Relaxed structures from a DFT study of the gas-phase oxidative addition IrCp(CO) + SiH2Cl2 → IrH(SiHCl2)Cp(CO)

They can include metastable forms and fragments. Learned potentials proposed many of the starting structures.

A free molecule (6 C, 2 Cl, 7 H, 1 Ir, 1 O and 1 Si atoms, singlet), relaxed in ωB97X-D3(BJ):
18
pbc="F F F"
Ir 0.627 -0.127 0.103
C -1.311 -1.166 -0.163
H -1.55 -1.72 -1.069
C -0.726 -1.703 1.037
H -0.41 -2.734 1.187
C -0.609 -0.646 1.976
H -0.188 -0.725 2.978
C -1.141 0.551 1.378
H -1.21 1.53 1.851
C -1.595 0.222 0.071
H -2.053 0.907 -0.641
C 2.187 0.717 0.653
O 3.152 1.237 0.986
Cl 0.233 2.871 -1.882
Si 0.919 0.913 -1.924
H 2.288 1.009 -2.471
Cl -0.199 -0.003 -3.41
H 1.587 -1.134 -0.661

An intermediate (6 C, 2 Cl, 7 H, 1 Ir, 1 O and 1 Si atoms, triplet), relaxed in ωB97X-D3(BJ):
18
pbc="F F F"
Ir -0.596 -0.147 0.005
C 0.091 1.891 0.877
H -0.353 2.338 1.766
C -0.306 2.144 -0.481
H -1.125 2.786 -0.8
C 0.531 1.376 -1.329
H 0.469 1.322 -2.415
C 1.457 0.646 -0.504
H 2.252 -0.008 -0.859
C 1.22 1.021 0.855
H 1.76 0.648 1.724
C -2.415 -0.48 0.352
O -3.529 -0.636 0.56
Cl 1.935 -3.034 0.138
Si -0.039 -2.433 0.106
H 0.013 -1.473 1.41
H -0.912 -3.517 0.588
Cl -0.453 -2.443 -1.992
